Relaxed surfaces of SrZn3Ga (I4mm)

Miller indices refer to the conventional cell with roughly a = 4.3 Å, c = 10.6 Å. A slab's termination, or an adsorbate's site, needn't be the most stable one. Unless it was free, the lattice is the bulk crystal's, which may come from another functional.

A (323) slab (10 Ga, 10 Sr and 30 Zn atoms), relaxed in PBEsol with the first 18 atoms held:
50
Lattice="8.6081 0 0 3.274 10.0286 0 0 0 26.5635" pbc="T T F"
Zn 10.785 7.62 11.223
Zn 4.337 9.696 11.789
Ga 8.332 7.745 11.914
Sr 6.448 0.705 12.072
Zn 7.833 3.7 12.228
Zn 3.223 1.744 12.355
Zn 5.384 3.82 12.921
Ga 0.771 1.869 13.046
Sr 2.161 4.857 13.204
Zn 3.546 7.853 13.359
Zn 7.544 5.896 13.487
Zn 9.705 7.973 14.053
Ga 5.091 6.021 14.178
Sr 6.482 9.01 14.336
Zn 4.592 1.976 14.491
Zn 8.591 0.02 14.618
Zn 2.143 2.097 15.184
Ga 6.138 0.145 15.31
Zn 9.941 5.647 8.043
Zn 5.651 6.838 8.047
Ga 7.514 5.169 8.338
Zn 3.219 7.315 8.603
Sr 8.574 8.378 8.623
Zn 6.51 1.396 9.023
Zn 5.322 9.294 9.099
Zn 4.032 1.18 9.478
Ga 11.476 9.586 9.596
Sr 1.034 2.477 9.677
Zn 6.584 3.629 10.037
Zn 2.63 5.358 10.11
Ga 4.116 3.44 10.639
Zn 8.666 5.564 10.681
Sr 5.453 6.516 11.062
Zn 6.753 9.496 11.189
Sr 7.453 3.159 15.353
Zn 4.226 4.154 15.741
Zn 8.759 6.333 15.679
Ga 1.642 4.436 16.306
Zn 6.297 6.043 16.369
Sr 3.32 7.273 16.701
Zn 1.487 0.123 16.802
Zn 8.95 8.459 17.115
Zn 7.62 0.412 17.391
Ga 6.476 8.233 17.539
Sr 4.349 1.237 17.835
Zn 1.047 2.408 17.829
Zn 5.54 4.259 17.977
Zn 3.074 4.088 18.282
Ga 7.276 2.61 18.571
Sr 8.428 5.638 18.754

A (323) slab (10 Ga, 10 Sr and 30 Zn atoms), relaxed in PBEsol with the first 18 atoms held:
50
Lattice="8.6081 0 0 3.274 10.0286 0 0 0 26.846" pbc="T T F"
Zn 4.337 9.696 11.789
Ga 8.332 7.745 11.914
Sr 6.448 0.705 12.072
Zn 7.833 3.7 12.228
Zn 3.223 1.744 12.355
Zn 5.384 3.82 12.921
Ga 0.771 1.869 13.046
Sr 2.161 4.857 13.204
Zn 3.546 7.853 13.359
Zn 7.544 5.896 13.487
Zn 9.705 7.973 14.053
Ga 5.091 6.021 14.178
Sr 6.482 9.01 14.336
Zn 4.592 1.976 14.491
Zn 8.591 0.02 14.618
Zn 2.143 2.097 15.184
Ga 6.138 0.145 15.31
Sr 7.528 3.134 15.468
Zn 5.879 6.811 8.093
Ga 7.63 5.034 8.494
Zn 3.541 7.45 8.735
Sr 8.762 8.18 8.681
Zn 6.53 1.361 8.991
Zn 5.447 9.362 9.067
Zn 4.065 1.232 9.513
Ga 11.552 9.698 9.568
Sr 1.021 2.551 9.684
Zn 2.469 5.504 9.92
Zn 6.434 3.555 10.111
Ga 3.967 3.546 10.646
Zn 8.669 5.563 10.728
Sr 5.412 6.51 11.086
Zn 10.824 7.741 11.218
Zn 6.773 9.507 11.187
Zn 8.862 6.221 15.65
Zn 4.365 4.161 15.79
Ga 1.856 4.416 16.341
Zn 6.404 6.154 16.308
Sr 3.189 7.391 16.56
Zn 1.359 0.276 16.887
Zn 8.653 8.393 16.984
Zn 7.438 0.305 17.472
Ga 6.218 8.353 17.707
Sr 4.331 1.302 17.87
Zn 1.272 2.619 18.007
Zn 5.817 4.121 17.965
Zn 3.356 4.522 18.356
Ga 7.5 2.45 18.691
Sr 8.607 5.609 18.807
Zn 5.162 6.344 18.779

A (312) slab (16 Ga, 16 Sr and 48 Zn atoms), relaxed in PBEsol with the first 30 atoms held:
80
Lattice="12.1855 0 0 0.0472 12.1499 0 0 0 25.9597" pbc="T T F"
Zn 2.505 4.15 11.024
Zn 2.528 10.225 11.024
Sr 9.134 0.011 11.343
Zn 6.092 1.531 11.343
Zn 12.197 4.569 11.343
Sr 9.157 6.086 11.343
Zn 6.116 7.606 11.343
Zn 12.221 10.644 11.343
Ga 3.597 1.955 11.66
Ga 3.62 8.03 11.66
Zn 10.875 2.634 12.344
Zn 10.898 8.709 12.344
Zn 2.277 0.015 12.663
Zn 8.382 3.053 12.663
Sr 5.342 4.57 12.663
Zn 2.301 6.09 12.663
Zn 8.405 9.128 12.663
Sr 5.365 10.645 12.663
Ga 11.967 0.44 12.98
Ga 11.99 6.515 12.98
Zn 7.059 1.118 13.664
Zn 7.083 7.193 13.664
Zn 4.566 1.537 13.983
Sr 1.526 3.055 13.983
Zn 10.671 4.575 13.983
Zn 4.59 7.612 13.983
Sr 1.55 9.13 13.983
Zn 10.694 10.65 13.983
Ga 8.175 4.999 14.3
Ga 8.199 11.074 14.3
Ga 3.945 5.692 7.844
Zn 10.107 0.711 8.533
Zn 10.114 6.73 8.541
Zn 1.815 4.641 8.602
Sr 4.699 2.719 8.659
Sr 4.665 8.987 8.725
Ga 11.475 10.736 8.846
Zn 1.751 10.847 8.791
Ga 11.512 4.627 8.854
Zn 7.785 1.568 8.997
Zn 7.771 7.609 9.029
Zn 6.168 5.703 9.436
Zn 6.262 11.821 9.595
Sr 0.721 1.603 9.933
Zn 9.868 3.023 9.9
Sr 0.76 7.661 9.862
Zn 9.892 9.072 9.869
Zn 3.761 12.11 9.922
Zn 3.729 6.115 10.224
Ga 7.377 3.647 10.306
Ga 7.404 9.698 10.332
Zn 3.253 5.804 15.051
Zn 3.216 11.913 15.06
Sr 9.848 1.593 15.153
Zn 6.789 3.046 15.224
Zn 0.74 6.014 15.241
Zn 6.728 9.112 15.162
Sr 9.832 7.689 15.266
Zn 0.695 12.11 15.284
Ga 4.277 3.597 15.521
Ga 4.248 9.697 15.528
Zn 11.76 3.829 16.302
Zn 11.744 9.991 16.312
Zn 9.33 4.576 16.586
Zn 9.361 10.772 16.594
Sr 6.279 5.993 16.744
Sr 6.169 12.117 16.661
Zn 3.233 1.621 16.816
Zn 3.194 7.665 16.79
Ga 0.707 7.877 17.105
Ga 0.774 1.789 17.183
Zn 11.306 5.966 17.468
Zn 7.687 9.214 17.527
Zn 7.79 2.798 17.578
Zn 11.373 12.144 17.587
Zn 5.31 2.9 17.706
Zn 5.242 8.864 17.675
Sr 2.274 4.693 17.896
Sr 2.237 10.766 17.889
Ga 8.96 0.649 18.107

A (301) slab (16 Ga, 16 Sr and 48 Zn atoms), relaxed in PBEsol with the first 30 atoms held:
80
Lattice="8.6248 0 0 -2.1562 15.9096 0 0 0 26.7936" pbc="T T F"
Ga 2.156 11.37 11.431
Ga 6.469 11.37 11.431
Zn 0 12.722 11.616
Zn 4.312 12.722 11.616
Sr 2.156 15.326 11.973
Sr 6.469 15.326 11.973
Zn 2.156 2.018 12.328
Zn 6.469 2.018 12.328
Zn 0 3.363 12.512
Zn 4.312 3.363 12.512
Ga 0 5.872 12.856
Ga 4.312 5.872 12.856
Zn 2.156 7.224 13.041
Zn 6.469 7.224 13.041
Sr 0 9.828 13.397
Sr 4.312 9.828 13.397
Zn 2.156 12.429 13.753
Zn 6.469 12.429 13.753
Zn 0 13.775 13.937
Zn 4.312 13.775 13.937
Ga 2.156 0.374 14.28
Ga 6.469 0.374 14.28
Zn 0 1.725 14.465
Zn 4.312 1.725 14.465
Sr 2.156 4.33 14.821
Sr 6.469 4.33 14.821
Zn 0 6.931 15.177
Zn 4.312 6.931 15.177
Zn 2.156 8.277 15.361
Zn 6.469 8.277 15.361
Sr 0.005 0.149 7.857
Zn 0.003 4.057 8.28
Zn 4.313 4.247 8.342
Zn 2.197 2.77 8.422
Zn 6.429 2.775 8.413
Ga 0 6.621 8.483
Ga 4.317 6.814 8.466
Zn 2.114 7.866 8.818
Zn 6.515 7.874 8.823
Sr 4.318 10.424 9.103
Sr -0.002 10.471 9.111
Zn 6.467 13.061 9.527
Zn 2.161 13.044 9.569
Zn 0.017 14.279 9.564
Zn 4.297 14.28 9.56
Ga 2.192 0.855 10.037
Ga 6.417 0.856 10.01
Zn 4.309 2.298 10.098
Zn -0.01 2.286 10.24
Sr 2.151 5.023 10.575
Sr 6.475 5.025 10.573
Zn -0.002 7.558 10.936
Zn 4.317 7.56 10.975
Zn 2.154 8.888 11.105
Zn 6.471 8.889 11.11
Ga 2.171 10.735 15.695
Ga 6.454 10.743 15.695
Zn 0 12.099 15.834
Zn 4.311 12.132 15.932
Sr 2.175 14.703 16.214
Sr 6.449 14.703 16.214
Zn 6.463 1.479 16.543
Zn 2.163 1.478 16.658
Zn 0.027 2.911 16.736
Zn 4.287 2.93 16.738
Zn 2.149 6.625 17.231
Ga 0.012 5.394 17.294
Ga 4.303 5.41 17.313
Zn 6.477 6.628 17.281
Sr 4.313 9.167 17.678
Sr -0.003 9.258 17.682
Zn 2.229 11.932 17.904
Zn 6.395 11.928 17.915
Zn -0.001 13.066 18.238
Zn 4.312 13.364 18.298
Zn 0.083 1.086 18.45
Zn 4.23 1.091 18.439
Ga 0.001 15.58 18.508
Ga 6.469 0.022 18.735
Sr 6.47 3.589 18.988

A (310) slab (8 Ga, 8 Sr and 24 Zn atoms), relaxed in PBEsol with the first 12 atoms held:
40
Lattice="8.6081 0 0 -2.1938 8.3238 0 0 0 26.3096" pbc="T T F"
Zn 4.304 -0.001 11.791
Zn -1.097 4.161 11.791
Sr 7.528 0.833 12.473
Zn 1.352 3.988 12.473
Ga 2.897 5.994 12.473
Zn 2.143 1.664 13.155
Zn 5.35 5.826 13.155
Zn 4.592 1.491 13.837
Ga 6.138 3.497 13.837
Sr -0.033 6.66 13.837
Zn -0.017 3.329 14.518
Zn 3.19 7.491 14.518
Zn 0.158 3.576 8.173
Zn 2.662 3.486 8.442
Ga 4.357 5.417 8.399
Sr 6.32 8.202 8.402
Zn 6.733 4.941 8.939
Zn 3.149 1.138 9.254
Zn 5.556 0.586 9.64
Sr 1.256 6.095 9.645
Ga 7.133 2.539 9.749
Zn 1.088 2.471 10.431
Zn 4.289 6.741 10.545
Ga 1.801 0.103 11.124
Zn 6.737 6.414 11.061
Sr 4.35 3.364 11.165
Sr 3.292 4.244 15.102
Ga 0.66 0.954 15.211
Zn 5.628 7.243 15.22
Zn 6.578 4.944 15.847
Zn 3.105 0.979 15.947
Zn 0.56 5.013 16.479
Sr 6.3 1.517 16.632
Ga 1.918 7.117 16.732
Zn 0.997 2.57 17.102
Zn 4.277 6.557 17.3
Zn 3.438 2.811 17.809
Sr -1.147 7.432 17.907
Ga 5.333 4.471 18.1
Zn -0.868 3.886 18.172

A (111) slab (8 Ga, 8 Sr and 24 Zn atoms), relaxed in PBEsol with the first 15 atoms held:
40
Lattice="6.0986 0 0 -3.0493 10.942 0 0 0 26.7357" pbc="T T F"
Ga 3.049 5.409 11.334
Zn 1.525 1.248 11.714
Zn 4.574 1.248 11.714
Zn 0 8.023 12.093
Sr 3.049 9.243 12.447
Ga 0 10.455 12.799
Zn -1.525 6.294 13.179
Zn 1.525 6.294 13.179
Zn 0 2.127 13.557
Sr 3.049 3.347 13.911
Ga 0 4.559 14.263
Zn 1.525 0.398 14.643
Zn 4.574 0.398 14.643
Zn 3.049 7.173 15.021
Sr 0 8.393 15.375
Zn 0 3.917 7.99
Sr 3.049 5.211 8.079
Ga 0 6.427 8.323
Zn 1.603 2.129 8.872
Zn 4.496 2.129 8.872
Zn 3.049 8.769 9.312
Sr 0 10.033 9.446
Ga 0 0.338 9.719
Zn -1.462 7.083 10.259
Zn 1.462 7.083 10.259
Zn 3.049 3.017 10.701
Sr 0 4.197 11.083
Ga 3.049 9.563 15.613
Zn 1.537 5.472 16.119
Zn 4.562 5.472 16.119
Zn 3.049 1.155 16.579
Sr 0 2.396 16.822
Ga 3.049 3.603 17.316
Zn -1.713 10.47 17.572
Zn 1.713 10.47 17.572
Zn 0 6.651 17.969
Sr 3.049 7.653 18.44
Ga 0 9.046 18.613
Zn -1.303 4.691 18.705
Zn 1.303 4.691 18.705

A (211) slab (12 Ga, 12 Sr and 36 Zn atoms), relaxed in PBEsol with the first 22 atoms held:
60
Lattice="8.6081 0 0 -2.0935 11.9683 0 0 0 26.7813" pbc="T T F"
Zn 1.096 4.83 11.494
Zn 0.05 10.814 11.494
Zn 6.753 0.791 11.739
Zn 5.706 6.775 11.739
Ga 7.252 4.822 12.196
Ga 6.205 10.806 12.196
Zn 4.304 0.777 12.442
Zn 3.257 6.762 12.442
Sr 1.081 1.742 12.917
Sr 0.034 7.726 12.917
Zn 6.464 2.709 13.391
Zn 5.417 8.693 13.391
Zn 2.465 4.654 13.636
Zn 1.419 10.638 13.636
Ga 4.011 2.701 14.093
Ga 2.964 8.685 14.093
Zn 0.016 4.641 14.339
Zn -1.031 10.625 14.339
Sr 5.401 5.606 14.814
Sr 4.355 11.59 14.814
Zn 3.223 0.589 15.288
Zn 2.177 6.573 15.288
Zn -0.806 9.393 7.955
Zn 3.549 10.408 8.117
Zn 4.838 4.511 8.196
Ga 5.426 8.75 8.261
Ga 6.523 2.64 8.492
Zn 1.102 10.926 8.748
Zn 2.484 4.99 8.917
Sr 8.516 0.073 9.033
Sr -0.973 5.91 9.055
Zn 5.246 0.69 9.394
Zn 4.394 6.818 9.437
Zn 1.407 2.928 9.762
Zn 0.449 8.825 9.98
Ga 2.881 0.958 10.244
Ga 1.96 6.959 10.289
Zn 6.559 8.887 10.591
Zn 7.699 2.919 10.665
Sr 4.376 3.753 11.109
Sr 3.36 9.769 11.096
Zn 7.801 2.603 15.577
Zn 6.687 8.681 15.632
Ga -0.419 6.665 15.902
Ga 0.732 0.637 15.957
Zn 5.358 2.454 16.218
Zn 4.23 8.311 16.235
Sr 2.139 3.463 16.654
Sr 1.216 9.347 16.795
Zn 7.553 4.516 17.286
Zn 4.802 0.085 17.41
Zn -1.749 10.57 17.444
Zn 3.492 6.232 17.517
Zn 2.323 0.367 17.926
Zn 0.998 6.077 17.865
Ga 4.421 10.206 17.862
Ga 5.15 4.333 18.059
Sr 6.329 7.42 18.521
Sr 7.531 1.429 18.554
Zn 4.13 2.095 18.653

A (312) slab (8 Ga, 8 Sr and 24 Zn atoms), relaxed in PBEsol with the first 18 atoms held:
40
Lattice="6.075 0 0 -0.0474 12.1854 0 0 0 25.2759" pbc="T T F"
Sr 4.545 0.757 10.659
Zn 6.051 3.803 10.659
Zn 2.99 9.896 10.659
Ga 2.575 7.398 10.976
Zn 1.915 2.488 11.66
Zn 4.52 6.086 11.979
Sr 6.028 9.133 11.979
Zn 1.459 12.179 11.979
Ga 4.106 3.589 12.296
Zn 3.399 10.864 12.98
Zn 6.051 2.277 13.299
Sr 1.484 5.324 13.299
Zn 2.99 8.37 13.299
Ga 5.589 11.965 13.616
Zn 4.929 7.055 14.3
Sr 3.014 1.515 14.619
Zn 4.52 4.56 14.619
Zn 1.459 10.653 14.619
Zn 3.835 1.695 7.849
Sr 1.568 8.43 8.099
Ga 5.952 3.032 8.17
Zn 5.845 5.498 8.212
Zn 2.942 11.535 8.318
Zn 4.836 9.996 8.918
Zn 1.546 1.463 9.198
Sr 2.925 4.502 9.254
Zn 4.542 7.506 9.254
Ga 0.873 11.171 9.652
Zn 0.419 6.32 10.44
Ga 1 8.095 14.85
Zn 0.576 3.323 15.621
Zn 0.022 0.833 15.977
Zn 2.998 6.96 16.013
Sr 4.641 9.955 16.006
Ga 2.685 4.504 16.474
Zn 4.59 2.97 16.98
Zn 1.77 9.079 17.005
Zn 1.829 11.58 16.995
Sr 5.952 6.052 17.199
Ga 4.053 0.577 17.502

A (211) slab (6 Ga, 6 Sr and 18 Zn atoms), relaxed in PBEsol with the first 12 atoms held:
30
Lattice="6.075 0 0 1.4832 8.4793 0 0 0 26.5362" pbc="T T F"
Zn 4.52 6.834 11.249
Zn 1.915 3.23 11.494
Ga 4.106 4.416 11.951
Zn 1.506 0.816 12.197
Sr 1.484 6.287 12.672
Zn 6.051 3.277 13.146
Zn 4.929 8.152 13.391
Ga 5.636 0.859 13.848
Zn 4.52 5.738 14.094
Sr 3.014 2.729 14.568
Zn 2.99 8.198 15.042
Zn 6.46 4.595 15.288
Zn 4.068 1.959 7.954
Ga 6.143 3.431 8.158
Zn 4.586 8.198 8.721
Sr 3.097 4.947 8.815
Zn 1.694 1.877 9.236
Zn 6.44 6.747 9.494
Ga 2.489 7.966 10.017
Zn 6.066 4.469 10.417
Sr 4.651 1.399 10.883
Ga 2.559 5.77 15.758
Zn 6.125 2.145 15.955
Sr 5.961 7.596 16.432
Zn 4.513 4.687 16.97
Zn 2.183 1.15 17.177
Zn 2.831 7.285 17.73
Ga 4.292 2.351 17.844
Sr 1.436 4.092 18.316
Zn 6.178 0.873 18.504
